Relaxed crystal structures

Bi2Se3 (Pnma), relaxed in r2SCAN+D3:
{"group": "Pnma", "cell": {"a": 11.971, "b": 4.118, "c": 11.538}, "sites": [["Bi", "4c", 0.0154, 0.25, 0.171], ["Bi", "4c", 0.3453, 0.25, 0.9615], ["Se", "4c", 0.0533, 0.25, 0.6331], ["Se", "4c", 0.2159, 0.25, 0.303], ["Se", "4c", 0.3746, 0.25, 0.5529]]}

BaCu2Se2 (Pnma), relaxed in r2SCAN+D3:
{"group": "Pnma", "cell": {"a": 9.482, "b": 4.169, "c": 10.723}, "sites": [["Ba", "4c", 0.2414, 0.25, 0.323], ["Cu", "4c", 0.0553, 0.25, 0.6124], ["Cu", "4c", 0.0782, 0.25, 0.0429], ["Se", "4c", 0.4777, 0.25, 0.6692], ["Se", "4c", 0.3412, 0.25, 0.0392]]}

BaZn2Sb2 (Pnma), relaxed in r2SCAN+D3:
{"group": "Pnma", "cell": {"a": 10.516, "b": 4.488, "c": 11.568}, "sites": [["Ba", "4c", 0.2452, 0.25, 0.3222], ["Zn", "4c", 0.0518, 0.25, 0.6199], ["Zn", "4c", 0.0974, 0.25, 0.0489], ["Sb", "4c", 0.4762, 0.25, 0.6615], ["Sb", "4c", 0.3499, 0.25, 0.0371]]}

BaZn2As2 (Pnma), relaxed in r2SCAN+D3:
{"group": "Pnma", "cell": {"a": 9.943, "b": 4.219, "c": 10.817}, "sites": [["Ba", "4c", 0.2465, 0.25, 0.3257], ["Zn", "4c", 0.0486, 0.25, 0.6174], ["Zn", "4c", 0.0983, 0.25, 0.05], ["As", "4c", 0.4782, 0.25, 0.6601], ["As", "4c", 0.3501, 0.25, 0.0396]]}

BaZn2BiSb (Pnma), relaxed in r2SCAN+D3:
{"group": "Pnma", "cell": {"a": 10.579, "b": 4.547, "c": 11.71}, "sites": [["Ba", "4c", 0.2532, 0.25, 0.3197], ["Zn", "4c", 0.0575, 0.25, 0.6121], ["Zn", "4c", 0.0952, 0.25, 0.0414], ["Bi", "4c", 0.4663, 0.25, 0.668], ["Sb", "4c", 0.3468, 0.25, 0.032]]}

BaZn2BiAs (Pnma), relaxed in r2SCAN+D3:
{"group": "Pnma", "cell": {"a": 10.316, "b": 4.424, "c": 11.338}, "sites": [["Ba", "4c", 0.2455, 0.25, 0.329], ["Zn", "4c", 0.0499, 0.25, 0.6029], ["Zn", "4c", 0.1149, 0.25, 0.0461], ["Bi", "4c", 0.473, 0.25, 0.6643], ["As", "4c", 0.3541, 0.25, 0.0395]]}

BaMgZnBi2 (Pnma), relaxed in r2SCAN+D3:
{"group": "Pnma", "cell": {"a": 11.028, "b": 4.66, "c": 12.12}, "sites": [["Ba", "4c", 0.2438, 0.25, 0.3163], ["Zn", "4c", 0.0551, 0.25, 0.6104], ["Mg", "4c", 0.0896, 0.25, 0.0453], ["Bi", "4c", 0.4798, 0.25, 0.674], ["Bi", "4c", 0.3477, 0.25, 0.0315]]}

BaAl2Si2 (Pnma), relaxed in r2SCAN+D3:
{"group": "Pnma", "cell": {"a": 10.083, "b": 4.214, "c": 10.849}, "sites": [["Ba", "4c", 0.2475, 0.25, 0.3247], ["Al", "4c", 0.0411, 0.25, 0.6177], ["Al", "4c", 0.1001, 0.25, 0.0471], ["Si", "4c", 0.4768, 0.25, 0.6565], ["Si", "4c", 0.3536, 0.25, 0.041]]}
